Relaxed crystal structures

HoTl (Pm-3m), relaxed in r2SCAN:
{"group": "Pm-3m", "cell": {"a": 3.756}, "sites": [["Ho", "1a", 0, 0, 0], ["Tl", "1b", 0.5, 0.5, 0.5]]}

HoAl2 (Fd-3m), relaxed in r2SCAN:
{"group": "Fd-3m", "origin": 2, "cell": {"a": 7.805}, "sites": [["Ho", "8a", 0.125, 0.125, 0.125], ["Al", "16d", 0.5, 0.5, 0.5]]}

Ho3Sc (Pm-3m), no spin, relaxed in r2SCAN:
{"group": "Pm-3m", "cell": {"a": 4.904}, "sites": [["Sc", "1a", 0, 0, 0], ["Ho", "3c", 0, 0.5, 0.5]]}

Ho3In (Pm-3m), relaxed in r2SCAN:
{"group": "Pm-3m", "cell": {"a": 4.807}, "sites": [["In", "1a", 0, 0, 0], ["Ho", "3c", 0, 0.5, 0.5]]}

HoLu3 (Pm-3m), relaxed in r2SCAN:
{"group": "Pm-3m", "cell": {"a": 4.922}, "sites": [["Ho", "1a", 0, 0, 0], ["Lu", "3c", 0, 0.5, 0.5]]}

HoLu3 (P63/mmc), no spin, relaxed in r2SCAN:
{"group": "P6_3/mmc", "cell": {"a": 7.081, "c": 5.486}, "sites": [["Ho", "2c", "1/3", "2/3", 0.25], ["Lu", "6h", 0.834, 0.668, 0.25]]}

Ho7In (Fm-3m), relaxed in r2SCAN:
{"group": "Fm-3m", "cell": {"a": 9.854}, "sites": [["In", "4a", 0, 0, 0], ["Ho", "4b", 0.5, 0.5, 0.5], ["Ho", "24d", 0, 0.25, 0.25]]}

Ho3MgC (Pm-3m), relaxed in r2SCAN:
{"group": "Pm-3m", "cell": {"a": 4.937}, "sites": [["Mg", "1a", 0, 0, 0], ["C", "1b", 0.5, 0.5, 0.5], ["Ho", "3c", 0, 0.5, 0.5]]}
